Relaxed point defects in BaSiO3 (P212121)

Each is one defect in a periodic cell, named by the atoms that it adds and removes. Nearby atoms may have rearranged, and its site needn't be the most stable one. Unless it was free, the lattice is the bulk crystal's, which may come from another functional.

Cu in place of one Si atom (Ba16CuO48Si15, charge -3), loosely relaxed in r2SCAN:
80
Lattice="9.1779 -5.6175 0 -9.1779 -5.6175 0 0 0 -12.4751" pbc="T T T"
O 6.112 -7.265 -11.935
O 1.462 -1.666 -11.942
O -3.212 -7.219 -11.827
Si -1.507 -7.188 -11.625
O 1.497 -7.381 -11.524
Si -6.129 -7.257 -11.488
Si -1.465 -1.656 -11.52
O -1.196 -8.753 -11.359
Si 3.085 -7.296 -11.329
O -1.167 -3.111 -10.926
Ba 1.09 -9.95 -10.77
Ba 1.07 -4.734 -10.802
Ba 5.653 -4.457 -10.838
O 3.396 -3.051 -10.831
O 3.582 -8.681 -10.65
Ba -3.507 -4.541 -10.685
O 7.994 -6.076 -10.491
O -5.87 -6.037 -10.48
O -1.268 -6.217 -10.355
O 3.534 -6.04 -10.406
O -3.339 -9.105 -8.353
O 1.145 -9.069 -8.272
O -3.337 -3.442 -8.266
O 1.169 -3.427 -8.3
Ba -5.645 -7.471 -8.231
Ba -1.029 -1.829 -8.195
Ba -1.028 -7.402 -8.103
Ba 3.59 -7.417 -8.138
O -3.429 -6.089 -7.565
O 1.226 -6.056 -7.517
O -7.969 -6.078 -7.446
O 5.811 -6.087 -7.442
Si 1.499 -10.148 -7.159
Si -3.068 -4.579 -7.186
Si 1.503 -4.516 -7.19
Si 6.127 -4.543 -7.191
O -1.439 -10.062 -6.79
O -1.449 -4.558 -6.796
O -6.054 -4.412 -6.809
O 3.127 -4.386 -6.826
O 0.835 -9.721 -5.684
O -3.74 -4.205 -5.711
O 0.83 -4.118 -5.709
O 5.439 -4.052 -5.749
Si -5.353 -3.994 -5.361
Si -0.799 -3.976 -5.373
Si 3.82 -3.971 -5.377
Si -0.792 -9.572 -5.335
O -1.106 -2.405 -5.249
O 3.602 -8.051 -5.102
O -1.116 -8.016 -5.135
O 3.503 -2.438 -5.034
Ba 1.301 -6.773 -4.561
Ba 1.227 -1.092 -4.573
Ba -3.333 -6.713 -4.467
Ba 5.884 -6.677 -4.417
O 3.538 -5.052 -4.239
O -5.707 -5.03 -4.195
O 8.055 -4.964 -4.141
O -1.151 -4.934 -4.147
O 1.152 -8.037 -2.453
O 1.17 -1.982 -2.193
O -3.472 -7.692 -2.07
O -3.532 -2.178 -2.092
Ba 3.272 -3.836 -1.881
Ba -5.979 -3.794 -1.833
Ba -1.042 -9.155 -1.745
Ba -1.159 -4.119 -1.621
Cu 1.168 -6.44 -1.483
O 5.535 -5.248 -1.107
O -8.147 -5.164 -0.992
O -3.651 -5.15 -1.02
Si 5.324 -6.822 -0.857
O 1.227 -4.694 -0.855
Si 0.795 -1.132 -0.893
Si -3.819 -6.736 -0.826
O -1.059 -6.623 -0.583
O -5.439 -7.02 -0.503
O -0.8 -1.433 -0.548
O 3.771 -7.148 -0.378

Cu in place of one Si atom (Ba16CuO48Si15, charge -1, atomic moments summing to 1.9 μB), loosely relaxed in r2SCAN:
80
Lattice="9.1779 -5.6175 0 -9.1779 -5.6175 0 0 0 -12.4751" pbc="T T T"
O -3.151 -7.205 -11.925
O 6.067 -7.205 -11.944
O 1.459 -1.581 -11.923
Si -1.488 -7.26 -11.639
O 1.499 -7.199 -11.633
Si -6.108 -7.275 -11.525
Si 3.125 -7.282 -11.473
Si -1.498 -1.667 -11.539
O -1.176 -8.811 -11.351
O 3.488 -8.834 -11.231
O 3.402 -3.176 -11.153
O -1.201 -3.175 -11.091
Ba 1.072 -10.072 -10.771
Ba -3.523 -4.576 -10.677
Ba 1.061 -4.635 -10.723
Ba 5.669 -4.521 -10.749
O -5.813 -6.183 -10.392
O -1.217 -6.236 -10.433
O 7.988 -6.156 -10.446
O 3.581 -6.232 -10.343
O -3.414 -9.092 -8.323
O 1.184 -9.079 -8.333
O -3.393 -3.441 -8.298
O 1.202 -3.43 -8.296
Ba -5.652 -7.417 -8.064
Ba -1.049 -7.396 -8.09
Ba -1.035 -1.79 -8.101
Ba 3.571 -7.38 -8.015
O -3.404 -6.057 -7.494
O 1.18 -6.048 -7.494
O -7.992 -6.054 -7.401
O 5.814 -6.071 -7.408
Si 1.494 -10.118 -7.16
Si -3.09 -4.521 -7.161
Si 1.494 -4.512 -7.161
Si 6.091 -4.516 -7.152
O -1.466 -9.984 -6.798
O -6.063 -4.385 -6.788
O -1.47 -4.438 -6.78
O 3.115 -4.442 -6.773
O 0.823 -9.628 -5.71
O -3.764 -4.106 -5.696
O 0.819 -4.094 -5.696
O 5.411 -4.068 -5.695
Si -0.8 -9.538 -5.34
Si -5.383 -3.941 -5.333
Si -0.801 -3.941 -5.334
Si 3.789 -3.949 -5.328
O -1.128 -7.994 -5.063
O 3.528 -7.999 -5.077
O -1.093 -2.381 -5.119
O 3.483 -2.392 -5.094
Ba -3.352 -6.669 -4.465
Ba 1.251 -6.707 -4.537
Ba 1.238 -1.045 -4.493
Ba 5.862 -6.67 -4.432
O -5.716 -4.973 -4.157
O 8.076 -4.976 -4.177
O -1.121 -4.952 -4.135
O 3.476 -4.972 -4.14
O 1.098 -7.951 -2.334
O -3.535 -7.777 -2.089
O -3.536 -2.205 -2.077
O 1.141 -2.136 -2.109
Ba -1.224 -9.387 -1.797
Ba -5.862 -3.85 -1.761
Ba -1.202 -3.989 -1.678
Ba 3.332 -3.864 -1.745
O -3.537 -5.188 -1.171
O 5.695 -5.222 -1.222
O -8.129 -5.192 -1.146
Cu 0.942 -6.787 -0.967
Si 5.364 -6.761 -0.911
Si -3.821 -6.742 -0.9
O 1.167 -4.957 -0.94
Si 0.788 -1.14 -0.907
O -0.952 -6.79 -0.65
O -5.44 -6.867 -0.521
O 3.741 -6.848 -0.505
O -0.822 -1.35 -0.549

Cu in place of one Si atom (Ba16CuO48Si15, charge +1), relaxed in r2SCAN:
80
Lattice="9.1779 -5.6175 0 -9.1779 -5.6175 0 0 0 -12.4751" pbc="T T T"
O 6.087 -7.006 -12.093
O -2.952 -7.656 -12
O 1.606 -1.164 -12.021
Si -1.493 -1.559 -11.691
Si -6.021 -7.267 -11.642
O 3.346 -8.917 -11.504
Si 3.179 -7.314 -11.529
O 1.588 -6.869 -11.529
O 3.218 -3.247 -11.465
O -1.175 -3.123 -11.522
Si -1.445 -7.617 -11.285
O -1.177 -6.158 -10.678
Ba -3.46 -4.534 -10.748
Ba 5.538 -4.542 -10.585
Ba 0.947 -4.417 -10.628
Ba 0.97 -10.095 -10.517
O -5.522 -6.346 -10.437
O 7.955 -6.219 -10.441
O 3.762 -6.474 -10.297
O -1.369 -8.777 -10.19
O -3.47 -3.396 -8.367
O 1.144 -3.298 -8.311
O 1.334 -8.802 -8.179
O 5.529 -3.415 -8.247
Ba -1.01 -7.293 -8.068
Ba -5.617 -7.213 -8.011
Ba -1.092 -1.598 -8.041
Ba 3.571 -7.301 -7.871
O -8.033 -5.834 -7.902
O -3.266 -5.953 -7.401
O 5.807 -5.958 -7.252
O 1.192 -5.861 -7.348
Si 1.527 -10.06 -7.211
Si -3.087 -4.375 -7.159
Si 6.008 -4.374 -7.072
Si 1.47 -4.298 -7.106
O -1.54 -9.723 -6.82
O -1.495 -4.047 -6.795
O -6.063 -4.576 -6.727
O 3.076 -4.102 -6.726
O 0.795 -9.841 -5.745
O -3.794 -3.948 -5.717
O 0.777 -3.815 -5.673
O 5.374 -3.904 -5.603
Si -0.802 -9.666 -5.335
Si -5.4 -4.029 -5.293
Si -0.839 -3.906 -5.276
Si 3.752 -3.925 -5.222
O 3.333 -8.14 -4.994
O -0.994 -8.238 -4.64
Ba 1.197 -6.666 -4.609
O 3.442 -2.505 -4.559
Ba -3.299 -6.782 -4.534
O -1.177 -2.537 -4.529
Ba 5.718 -6.751 -4.432
O 7.997 -5.283 -4.4
O -1.124 -5.201 -4.39
O 3.432 -5.172 -4.273
Ba 1.224 -1.092 -4.299
O -5.575 -5.112 -4.132
O -0.023 -6.332 -2.156
Ba -1.357 -9.69 -2.072
O -3.37 -7.903 -2.141
Ba -1.279 -3.777 -1.986
O -3.616 -2.436 -2.038
Ba 3.44 -3.823 -1.935
O 1.102 -2.386 -1.9
O 1.132 -5.562 -1.758
O -8.01 -5.316 -1.8
O 5.62 -5.397 -1.737
Ba -5.582 -4.207 -1.668
Si 5.299 -6.81 -1.058
O -3.169 -5.401 -1.036
Si 0.848 -1.069 -1.02
Si -3.583 -6.939 -0.886
O -5.227 -6.896 -0.588
Cu 0.648 -6.888 -0.576
O 3.716 -6.777 -0.551
O -0.755 -0.975 -0.592
O -0.436 -8.185 -0.014

Cu in place of one Si atom (Ba16CuO48Si15, charge -2, atomic moments summing to 0.9 μB), loosely relaxed in r2SCAN:
80
Lattice="9.1779 -5.6175 0 -9.1779 -5.6175 0 0 0 -12.4751" pbc="T T T"
O -3.156 -7.177 -11.876
O 6.107 -7.225 -11.933
O 1.477 -1.679 -11.941
O 1.516 -7.347 -11.677
Si -1.47 -7.195 -11.655
Si -6.112 -7.245 -11.486
Si -1.468 -1.638 -11.51
O -1.176 -8.762 -11.412
Si 3.104 -7.265 -11.412
O -1.176 -3.108 -10.951
Ba 1.102 -9.957 -10.784
O 3.572 -8.672 -10.771
Ba 1.085 -4.663 -10.776
Ba 5.672 -4.464 -10.797
O 3.424 -3.046 -10.85
Ba -3.508 -4.541 -10.67
O 8.006 -6.072 -10.473
O -5.859 -6.031 -10.475
O -1.208 -6.222 -10.397
O 3.504 -6.034 -10.442
O -3.359 -9.087 -8.332
O 1.143 -9.07 -8.294
O -3.331 -3.433 -8.267
O 1.165 -3.449 -8.288
Ba -5.653 -7.462 -8.203
Ba 3.589 -7.424 -8.17
Ba -1.027 -1.81 -8.162
Ba -1.041 -7.392 -8.087
O -3.438 -6.074 -7.562
O 1.233 -6.073 -7.495
O 5.792 -6.079 -7.456
O -7.965 -6.075 -7.439
Si 1.495 -10.14 -7.167
Si -3.076 -4.564 -7.174
Si 1.504 -4.53 -7.168
Si 6.107 -4.537 -7.179
O -1.455 -10.059 -6.79
O -1.46 -4.565 -6.768
O -6.059 -4.387 -6.812
O 3.123 -4.387 -6.796
O 0.828 -9.707 -5.695
O -3.754 -4.176 -5.705
O 0.827 -4.142 -5.689
O 5.425 -4.075 -5.723
Si -5.371 -3.986 -5.354
Si -0.798 -9.579 -5.34
Si -0.798 -3.991 -5.348
Si 3.808 -3.984 -5.338
O -1.102 -2.422 -5.21
O 3.563 -8.051 -5.061
O -1.119 -8.023 -5.118
O 3.502 -2.453 -4.98
Ba 1.228 -1.095 -4.555
Ba 1.269 -6.784 -4.534
Ba -3.337 -6.71 -4.475
Ba 5.876 -6.701 -4.455
O 3.511 -5.063 -4.196
O -5.716 -5.035 -4.194
O 8.06 -4.985 -4.153
O -1.127 -4.955 -4.115
O 1.119 -8.019 -2.372
O 1.156 -2.051 -2.167
O -3.475 -7.709 -2.078
O -3.471 -2.161 -2.093
Ba 3.313 -3.82 -1.86
Ba -1.127 -9.29 -1.773
Ba -5.948 -3.803 -1.838
Ba -1.206 -4.017 -1.661
Cu 0.943 -6.606 -1.162
O 5.607 -5.21 -1.132
O -3.627 -5.145 -1.08
O -8.114 -5.189 -1.033
Si 5.368 -6.782 -0.883
Si -3.813 -6.723 -0.858
O 1.205 -4.791 -0.903
Si 0.807 -1.149 -0.893
O -0.986 -6.637 -0.629
O 3.782 -7.054 -0.464
O -5.422 -6.997 -0.502
O -0.795 -1.399 -0.534

Cu in place of one Si atom (Ba16CuO48Si15, atomic moments summing to 2.7 μB), loosely relaxed in r2SCAN:
80
Lattice="9.1779 -5.6175 0 -9.1779 -5.6175 0 0 0 -12.4751" pbc="T T T"
O -3.128 -7.194 -11.913
O 6.061 -7.192 -11.945
O 1.472 -1.573 -11.926
O 1.483 -7.226 -11.737
Si -6.089 -7.3 -11.55
Si -1.483 -7.276 -11.587
Si -1.499 -1.675 -11.552
Si 3.133 -7.31 -11.517
O -1.163 -8.83 -11.353
O 3.46 -8.864 -11.285
O 3.4 -3.228 -11.268
O -1.198 -3.206 -11.186
Ba 1.069 -10.15 -10.71
Ba -3.526 -4.59 -10.653
Ba 1.06 -4.587 -10.692
Ba 5.66 -4.544 -10.708
O -1.185 -6.251 -10.394
O 3.494 -6.258 -10.364
O -5.782 -6.245 -10.388
O 7.984 -6.196 -10.425
O -3.396 -9.074 -8.317
O 1.198 -9.073 -8.319
O -3.389 -3.433 -8.294
O 1.2 -3.449 -8.324
Ba -1.035 -1.778 -8.067
Ba -5.635 -7.388 -8.038
Ba -1.034 -7.392 -8.043
Ba 3.567 -7.386 -8.008
O -3.386 -6.05 -7.467
O -7.988 -6.055 -7.404
O 1.202 -6.055 -7.431
O 5.81 -6.056 -7.408
Si 1.503 -10.121 -7.151
Si -3.082 -4.508 -7.151
Si 1.505 -4.503 -7.162
Si 6.1 -4.503 -7.148
O -1.46 -9.983 -6.777
O -6.052 -4.402 -6.78
O -1.461 -4.414 -6.778
O 3.125 -4.395 -6.785
O 0.834 -9.645 -5.698
O -3.754 -4.091 -5.686
O 0.832 -4.055 -5.705
O 5.42 -4.049 -5.694
Si -0.787 -9.546 -5.32
Si -5.376 -3.946 -5.328
Si -0.789 -3.936 -5.329
Si 3.798 -3.941 -5.331
O 3.522 -8.005 -5.079
O -1.095 -2.385 -5.078
O -1.095 -7.999 -5.028
O 3.497 -2.393 -5.046
Ba 1.271 -6.674 -4.553
Ba -3.336 -6.67 -4.455
Ba 1.246 -1.052 -4.462
Ba 5.859 -6.667 -4.442
O -5.699 -4.981 -4.152
O -1.092 -4.975 -4.15
O 3.489 -4.993 -4.165
O 8.086 -4.984 -4.158
O 1.156 -7.907 -2.248
O -3.486 -7.774 -2.07
O -3.521 -2.197 -2.077
O 1.139 -2.155 -2.088
Ba -1.253 -9.45 -1.782
Ba -5.8 -3.905 -1.753
Ba -1.28 -3.874 -1.776
Ba 3.416 -3.791 -1.826
O -8.105 -5.184 -1.158
O -3.492 -5.181 -1.168
O 5.69 -5.207 -1.224
O 1.153 -4.995 -1.146
Cu 0.901 -6.74 -0.953
Si -3.789 -6.731 -0.894
Si 5.37 -6.748 -0.918
Si 0.799 -1.128 -0.908
O -0.938 -6.754 -0.597
O -5.412 -6.846 -0.532
O 3.744 -6.841 -0.525
O -0.819 -1.296 -0.549
